Relaxed crystal structures

Zn2(BO3)Br (R-3c), relaxed in r2SCAN:
{"group": "R-3c", "cell": {"a": 4.979, "c": 36.958}, "sites": [["Zn", "12c", 0, 0, 0.0655], ["B", "6a", 0, 0, 0.25], ["O", "18e", 0.2758, 0, 0.25], ["Br", "6b", 0, 0, 0]]}

LiZnBO3 (P-6), relaxed in r2SCAN:
{"group": "P-6", "cell": {"a": 8.054, "c": 3.023}, "sites": [["Zn", "3j", 0.359, 0.9902, 0], ["Li", "3k", 0.7157, 0.0171, 0.5], ["B", "1a", 0, 0, 0], ["B", "1f", "2/3", "1/3", 0.5], ["B", "1d", "1/3", "2/3", 0.5], ["O", "3j", 0.1975, 0.1095, 0], ["O", "3k", 0.5567, 0.1362, 0.5], ["O", "3k", 0.2533, 0.7837, 0.5]]}

Li2ZnB2O5 (Cm), relaxed in r2SCAN:
{"group": "Cm", "cell": {"a": 9.446, "b": 3.063, "c": 6.95, "beta": 111.03}, "sites": [["Zn", "2a", 0.838, 0.5, 0.411], ["Li", "2a", 0.6632, 0, -0.0014], ["Li", "2a", 0.1287, 0, 0.6346], ["B", "2a", 0.9941, 0, 0.1933], ["B", "2a", 0.88, 0, 0.7977], ["O", "2a", 0.0052, 0, -0.0072], ["O", "2a", 0.8552, 0, 0.2149], ["O", "2a", 0.7359, 0, 0.7836], ["O", "2a", 0.123, 0, 0.3567], ["O", "2a", 0.9248, 0, 0.6292]]}

Li3Zn2B2O5(BO3) (Amm2), relaxed in r2SCAN:
{"group": "Amm2", "cell": {"a": 10.586, "b": 3.014, "c": 9.443}, "sites": [["Zn", "4c", 0.2567, 0, 0.782], ["Li", "2a", 0, 0, 0.3455], ["Li", "4c", 0.3912, 0, 0.0474], ["B", "4c", 0.1219, 0, 0.0677], ["B", "2b", 0.5, 0, 0.3286], ["O", "2a", 0, 0, 0.0009], ["O", "4c", 0.1324, 0, 0.2122], ["O", "4c", 0.2229, 0, 0.9832], ["O", "4c", 0.3872, 0, 0.2518], ["O", "2b", 0.5, 0, 0.473]]}

Li3Zn2B2O5(BO3) (Cm), relaxed in r2SCAN:
{"group": "Cm", "cell": {"a": 9.348, "b": 3.102, "c": 11.453, "beta": 110.82}, "sites": [["Zn", "2a", 0.403, 0.5, 0.2535], ["Zn", "2a", 0.4017, 0.5, 0.6315], ["Li", "2a", 0.3527, 0, -0.0019], ["Li", "2a", 0.2324, 0, 0.3969], ["Li", "2a", 0.6882, 0, 0.783], ["B", "2a", 0.1336, 0, 0.1278], ["B", "2a", 0.0267, 0, 0.8878], ["B", "2a", 0.5578, 0, 0.4973], ["O", "2a", 0.0124, 0, 0.0096], ["O", "2a", 0.2842, 0, 0.1364], ["O", "2a", 0.1613, 0, 0.8719], ["O", "2a", 0.0969, 0, 0.2306], ["O", "2a", 0.8896, 0, 0.7928], ["O", "2a", 0.434, 0, 0.3866], ["O", "2a", 0.7037, 0, 0.4957], ["O", "2a", 0.5288, 0, 0.6092]]}

Li2ZnB2O5 (Cm), relaxed in r2SCAN:
{"group": "Cm", "cell": {"a": 9.316, "b": 3.2, "c": 7.346, "beta": 114.25}, "sites": [["Zn", "2a", 0.748, 0, 0.404], ["Li", "2a", 0.6264, 0, -0.0338], ["Li", "2a", 0.1003, 0, 0.6358], ["B", "2a", 0.9622, 0, 0.1916], ["B", "2a", 0.8576, 0, 0.8101], ["O", "2a", -0.0184, 0, 0.0091], ["O", "2a", 0.8199, 0, 0.1942], ["O", "2a", 0.7049, 0, 0.7724], ["O", "2a", 0.1031, 0, 0.362], ["O", "2a", 0.9128, 0, 0.6657]]}

Li2ZnB2O5 (Cmc21), relaxed in r2SCAN:
{"group": "Cmc2_1", "cell": {"a": 3.101, "b": 26.66, "c": 4.531}, "sites": [["Zn", "4a", 0, 0.2138, 0.261], ["Li", "4a", 0, 0.0865, 0.7051], ["Li", "4a", 0, 0.6121, 0.2095], ["B", "4a", 0, 0.0248, 0.2191], ["B", "4a", 0, 0.6737, 0.746], ["O", "4a", 0, 0.0171, 0.5316], ["O", "4a", 0, 0.0717, 0.1244], ["O", "4a", 0, 0.6283, 0.621], ["O", "4a", 0, 0.6798, 0.0491], ["O", "4a", 0, 0.7183, 0.5761]]}

Zn2B2O5 (Imm2), relaxed in r2SCAN:
{"group": "Imm2", "cell": {"a": 12.743, "b": 3.036, "c": 4.782}, "sites": [["Zn", "4c", 0.6731, 0, 0.165], ["B", "4c", 0.0985, 0, 0.1636], ["O", "2a", 0, 0, 0.0416], ["O", "4c", 0.1154, 0, 0.4415], ["O", "4c", 0.1821, 0, 0.9759]]}

Li2ZnB2O5 (P1), relaxed in r2SCAN:
{"group": "P1", "cell": {"a": 3.171, "b": 4.938, "c": 7.31, "alpha": 70.49, "beta": 100.98, "gamma": 72.16}, "sites": [["Zn", "1a", 0.699, 0.508, 0.405], ["Li", "1a", -0.0022, 0.6239, 0.0182], ["Li", "1a", 0.1382, 0.7934, 0.6477], ["B", "1a", 0.8777, 0.0803, 0.1863], ["B", "1a", 0.8709, 0.27, 0.8132], ["O", "1a", -0.0656, 0.0396, 0.0104], ["O", "1a", 0.696, 0.3692, 0.1829], ["O", "1a", 0.8139, 0.5633, 0.7835], ["O", "1a", 0.0308, 0.8011, 0.36], ["O", "1a", -0.1286, 0.1694, 0.6622]]}

Li2ZnB2O5 (C2221), relaxed in r2SCAN:
{"group": "C222_1", "cell": {"a": 4.147, "b": 17.829, "c": 4.333}, "sites": [["Zn", "4b", 0, 0.2437, 0.25], ["Li", "4b", 0, 0.4591, 0.25], ["Li", "4b", 0, 0.8697, 0.25], ["B", "4b", 0, 0.045, 0.25], ["B", "4b", 0, 0.6358, 0.25], ["O", "4a", 0.1563, 0, 0], ["O", "8c", 0.2577, 0.0884, 0.4119], ["O", "8c", 0.3149, 0.1826, 0.0296]]}
